Relaxed structures: P3121 Te(10-10) on R3m InSe(0001)

6 cells of Te(10-10) on 11 of InSe(0001), with [2-423] along [41-50]; the film is strained by −0.8% and −2.6% in the plane and +2.7% along its normal. The learned potential PET-MAD placed the film on the substrate, for up to three pairs of terminations. DFT then relaxed up to 6 Å on each side of the interface, with the rest of the substrate held and the rest of the film rigid, and the same atoms of each slab alone.

The interface (In66Se66Te108), relaxed in r2SCAN+rVV10:
240
Lattice="-2.011 10.4495 0 -14.077 -3.4832 0 0 0 60.48" pbc="T T F"
Se -14.072 -3.477 6.571
Se -12.061 0.006 6.571
Se -8.039 0.006 6.571
Se -4.017 0.006 6.571
Se -14.072 3.489 6.571
Se -10.05 3.489 6.571
Se -6.028 3.489 6.571
Se -2.006 3.489 6.571
Se -12.061 6.972 6.571
Se -8.039 6.972 6.571
Se -4.017 6.972 6.571
In -14.072 -1.155 7.844
In -10.05 -1.155 7.844
In -6.028 -1.155 7.844
In -12.061 2.328 7.844
In -8.039 2.328 7.844
In -4.017 2.328 7.844
In -14.072 5.812 7.844
In -10.05 5.812 7.844
In -6.028 5.812 7.844
In -2.006 5.812 7.844
In -4.017 9.295 7.844
In -14.077 -1.161 10.64
In -10.055 -1.161 10.64
In -6.033 -1.161 10.64
In -12.066 2.322 10.64
In -8.044 2.322 10.64
In -4.022 2.322 10.64
In -14.077 5.805 10.64
In -10.055 5.805 10.64
In -6.033 5.805 10.64
In -2.011 5.805 10.64
In -4.022 9.288 10.64
Se -12.066 0 11.91
Se -8.044 0 11.91
Se -4.022 0 11.91
Se 0 0 11.91
Se -14.077 3.483 11.91
Se -10.055 3.483 11.91
Se -6.033 3.483 11.91
Se -2.011 3.483 11.91
Se -12.066 6.966 11.91
Se -8.044 6.966 11.91
Se -4.022 6.966 11.91
Se -14.077 -1.161 15.014
Se -10.055 -1.161 15.014
Se -6.033 -1.161 15.014
Se -12.066 2.322 15.014
Se -8.044 2.322 15.014
Se -4.022 2.322 15.014
Se -14.077 5.805 15.014
Se -10.055 5.805 15.014
Se -6.033 5.805 15.014
Se -2.011 5.805 15.014
Se -4.022 9.288 15.014
In -12.066 -2.322 16.284
In -14.077 1.161 16.284
In -10.055 1.161 16.284
In -6.033 1.161 16.284
In -2.011 1.161 16.284
In -12.066 4.644 16.284
In -8.044 4.644 16.284
In -4.022 4.644 16.284
In -10.055 8.127 16.284
In -6.033 8.127 16.284
In -2.011 8.127 16.284
In -12.066 -2.322 19.072
In -14.077 1.161 19.072
In -10.055 1.161 19.072
In -6.033 1.161 19.072
In -2.011 1.161 19.072
In -12.066 4.644 19.072
In -8.044 4.644 19.072
In -4.022 4.644 19.072
In -10.055 8.127 19.072
In -6.033 8.127 19.072
In -2.011 8.127 19.072
Se -14.077 -1.161 20.343
Se -10.055 -1.161 20.343
Se -6.033 -1.161 20.343
Se -12.066 2.322 20.343
Se -8.044 2.322 20.343
Se -4.022 2.322 20.343
Se -14.077 5.805 20.343
Se -10.055 5.805 20.343
Se -6.033 5.805 20.343
Se -2.011 5.805 20.343
Se -4.022 9.288 20.343
Se -12.066 -2.322 23.447
Se -14.077 1.161 23.447
Se -10.055 1.161 23.447
Se -6.033 1.161 23.447
Se -2.011 1.161 23.447
Se -12.066 4.644 23.447
Se -8.044 4.644 23.447
Se -4.022 4.644 23.447
Se -10.055 8.127 23.447
Se -6.033 8.127 23.447
Se -2.011 8.127 23.447
In -12.068 -0.001 24.698
In -8.04 0 24.724
In -4.025 0.001 24.714
In 0.001 -0.001 24.708
In -14.075 3.486 24.72
In -10.058 3.483 24.696
In -6.03 3.481 24.725
In -2.011 3.485 24.718
In -12.063 6.968 24.72
In -8.048 6.965 24.706
In -4.02 6.965 24.715
In -12.087 0 27.467
In -8.013 0.004 27.522
In -4.019 -0.004 27.501
In -14.062 3.513 27.513
In -10.067 3.479 27.464
In -6.006 3.472 27.527
In -2.004 3.5 27.51
In -12.043 6.988 27.514
In -8.045 6.954 27.484
In -4.01 6.95 27.514
In -2.021 10.443 27.492
Se -10.076 1.153 28.725
Se -8.062 4.619 28.738
Se -12.078 -2.312 28.75
Se -14.059 1.182 28.765
Se -6.007 1.157 28.817
Se -2.007 1.167 28.762
Se -4.007 4.644 28.82
Se -12.036 4.662 28.774
Se -10.024 8.131 28.794
Se -6.041 8.109 28.754
Se -2.009 8.139 28.792
Te -10.25 -2.321 31.801
Te -8.518 1.767 31.822
Te -13.973 4.096 31.833
Te -3.171 -0.474 31.912
Te -1.554 3.561 31.886
Te -6.819 5.898 31.879
Te -12.765 -3.115 32.811
Te -5.694 -1.352 32.812
Te -11.053 0.959 32.765
Te -9.357 5.036 32.76
Te -4.057 2.699 32.857
Te -2.389 6.753 32.863
Te -12.159 3.364 33.825
Te -10.49 7.424 33.836
Te -13.835 -0.693 33.883
Te -6.81 1.046 33.902
Te -3.443 9.184 33.948
Te -5.126 5.12 33.952
Te -9.513 -0.201 35.783
Te -2.473 1.556 35.79
Te -14.871 2.127 35.785
Te -7.841 3.873 35.789
Te -13.196 6.183 35.78
Te -6.164 7.942 35.792
Te -12.021 -1.079 36.826
Te -4.982 0.662 36.826
Te -10.345 2.984 36.826
Te -3.306 4.726 36.826
Te -15.707 5.307 36.826
Te -8.669 7.048 36.826
Te -7.767 -0.991 37.858
Te -0.729 0.75 37.858
Te -13.13 1.331 37.858
Te -6.092 3.072 37.858
Te -11.454 5.394 37.858
Te -4.416 7.136 37.858
Te -10.379 -2.229 39.742
Te -3.341 -0.488 39.742
Te -8.703 1.835 39.742
Te -1.665 3.576 39.742
Te -14.066 4.157 39.742
Te -7.027 5.898 39.742
Te -12.858 -3.111 40.799
Te -5.82 -1.37 40.799
Te -11.183 0.953 40.799
Te -4.144 2.694 40.799
Te -9.507 5.016 40.799
Te -2.468 6.758 40.799
Te -13.968 -0.701 41.831
Te -6.93 1.04 41.831
Te -12.292 3.362 41.831
Te -5.254 5.104 41.831
Te -10.616 7.426 41.831
Te -3.578 9.168 41.831
Te -9.541 -0.197 43.716
Te -2.503 1.544 43.716
Te -14.904 2.125 43.716
Te -7.865 3.866 43.716
Te -13.228 6.188 43.716
Te -6.189 7.93 43.716
Te -12.021 -1.079 44.772
Te -4.982 0.662 44.772
Te -10.345 2.984 44.772
Te -3.306 4.726 44.772
Te -15.707 5.307 44.772
Te -8.669 7.048 44.772
Te -7.767 -0.991 45.804
Te -0.729 0.75 45.804
Te -13.13 1.331 45.804
Te -6.092 3.072 45.804
Te -11.454 5.394 45.804
Te -4.416 7.136 45.804
Te -10.379 -2.229 47.689
Te -3.341 -0.488 47.689
Te -8.703 1.835 47.689
Te -1.665 3.576 47.689
Te -14.066 4.157 47.689
Te -7.027 5.898 47.689
Te -12.858 -3.111 48.745
Te -5.82 -1.37 48.745
Te -11.183 0.953 48.745
Te -4.144 2.694 48.745
Te -9.507 5.016 48.745
Te -2.468 6.758 48.745
Te -14.032 -0.743 49.779
Te -6.994 0.999 49.779
Te -12.356 3.321 49.779
Te -5.318 5.063 49.779
Te -10.68 7.385 49.779
Te -3.642 9.126 49.779
Te -9.789 -0.276 51.778
Te -2.75 1.466 51.778
Te -8.113 3.788 51.778
Te -1.074 5.53 51.778
Te -13.476 6.11 51.778
Te -6.437 7.852 51.778
Te -12.276 -1.156 52.893
Te -5.237 0.586 52.893
Te -10.6 2.908 52.893
Te -3.562 4.649 52.893
Te -8.924 6.972 52.893
Te -1.886 8.713 52.893
Te -8.094 -1.142 53.85
Te -1.055 0.6 53.85
Te -13.456 1.18 53.85
Te -6.418 2.922 53.85
Te -11.781 5.244 53.85
Te -4.742 6.985 53.85

The strained slab of P3121 Te(10-10) alone (Te108), relaxed in r2SCAN+rVV10:
108
Lattice="-2.011 10.4495 0 -14.077 -3.4832 0 0 0 35.84" pbc="T T F"
Te -10.199 -2.217 6.919
Te -3.16 -0.474 6.918
Te -8.524 1.847 6.919
Te -1.484 3.589 6.918
Te -13.886 4.169 6.918
Te -6.848 5.911 6.919
Te -12.704 -3.051 7.884
Te -5.663 -1.309 7.886
Te -11.028 1.013 7.884
Te -3.988 2.755 7.885
Te -9.351 5.077 7.885
Te -2.313 6.818 7.884
Te -13.823 -0.657 8.962
Te -6.783 1.085 8.962
Te -12.146 3.407 8.962
Te -5.108 5.148 8.962
Te -10.47 7.471 8.963
Te -3.432 9.212 8.962
Te -9.533 -0.172 10.914
Te -2.494 1.57 10.914
Te -14.895 2.15 10.914
Te -7.857 3.892 10.914
Te -13.22 6.214 10.914
Te -6.181 7.956 10.914
Te -12.046 -1.046 11.956
Te -5.008 0.696 11.956
Te -10.37 3.018 11.956
Te -3.332 4.76 11.956
Te -15.733 5.34 11.956
Te -8.694 7.082 11.956
Te -7.793 -0.958 12.988
Te -0.755 0.784 12.988
Te -13.156 1.364 12.988
Te -6.117 3.106 12.988
Te -11.48 5.428 12.988
Te -4.441 7.17 12.988
Te -10.405 -2.195 14.873
Te -3.366 -0.454 14.873
Te -8.729 1.868 14.873
Te -1.69 3.61 14.873
Te -14.091 4.19 14.873
Te -7.053 5.932 14.873
Te -12.884 -3.077 15.929
Te -5.846 -1.336 15.929
Te -11.208 0.986 15.929
Te -4.17 2.728 15.929
Te -9.532 5.05 15.929
Te -2.494 6.792 15.929
Te -13.994 -0.667 16.961
Te -6.955 1.074 16.961
Te -12.318 3.396 16.961
Te -5.279 5.138 16.961
Te -10.642 7.46 16.961
Te -3.603 9.201 16.961
Te -9.567 -0.164 18.846
Te -2.528 1.578 18.846
Te -14.929 2.159 18.846
Te -7.891 3.9 18.846
Te -13.254 6.222 18.846
Te -6.215 7.964 18.846
Te -12.046 -1.046 19.902
Te -5.008 0.696 19.902
Te -10.37 3.018 19.902
Te -3.332 4.76 19.902
Te -15.733 5.34 19.902
Te -8.694 7.082 19.902
Te -7.793 -0.958 20.934
Te -0.755 0.784 20.934
Te -13.156 1.364 20.934
Te -6.117 3.106 20.934
Te -11.48 5.428 20.934
Te -4.441 7.17 20.934
Te -10.405 -2.195 22.819
Te -3.366 -0.454 22.819
Te -8.729 1.868 22.819
Te -1.69 3.61 22.819
Te -14.091 4.19 22.819
Te -7.053 5.932 22.819
Te -12.884 -3.077 23.876
Te -5.846 -1.336 23.876
Te -11.208 0.986 23.876
Te -4.17 2.728 23.876
Te -9.532 5.05 23.876
Te -2.494 6.792 23.876
Te -14.058 -0.709 24.91
Te -7.019 1.033 24.91
Te -12.382 3.355 24.91
Te -5.343 5.096 24.91
Te -10.706 7.419 24.91
Te -3.668 9.16 24.91
Te -9.814 -0.242 26.909
Te -2.776 1.5 26.909
Te -8.139 3.822 26.909
Te -1.1 5.563 26.909
Te -13.501 6.144 26.909
Te -6.463 7.885 26.909
Te -12.302 -1.122 28.024
Te -5.263 0.62 28.024
Te -10.626 2.942 28.024
Te -3.587 4.683 28.024
Te -8.95 7.005 28.024
Te -1.911 8.747 28.024
Te -8.119 -1.108 28.981
Te -1.081 0.633 28.981
Te -13.482 1.214 28.981
Te -6.444 2.955 28.981
Te -11.806 5.278 28.981
Te -4.768 7.019 28.981
